Relaxed crystal structures

CoAl(BO3)2 (R-3), relaxed in r2SCAN+U:
{"group": "R-3", "cell": {"a": 4.464, "c": 13.718}, "sites": [["Co", "3a", 0, 0, 0], ["Al", "3b", 0, 0, 0.5], ["B", "6c", 0, 0, 0.2517], ["O", "18f", 0.3067, -0.0028, 0.25]]}

NaCoO2 (Pna21), relaxed in r2SCAN+U:
{"group": "Pna2_1", "cell": {"a": 5.181, "b": 7.717, "c": 5.039}, "sites": [["Co", "4a", 0.0541, 0.1258, 0], ["Na", "4a", 0.4595, 0.1237, 0.4712], ["O", "4a", 0.0116, 0.0886, 0.3716], ["O", "4a", 0.414, 0.1622, 0.9435]]}

NaCoO2 (P63mc), relaxed in r2SCAN+U:
{"group": "P6_3mc", "cell": {"a": 2.868, "c": 10.538}, "sites": [["Co", "2b", "1/3", "2/3", 0], ["Na", "2b", "1/3", "2/3", 0.7452], ["O", "2a", 0, 0, 0.0947], ["O", "2b", "1/3", "2/3", 0.4047]]}
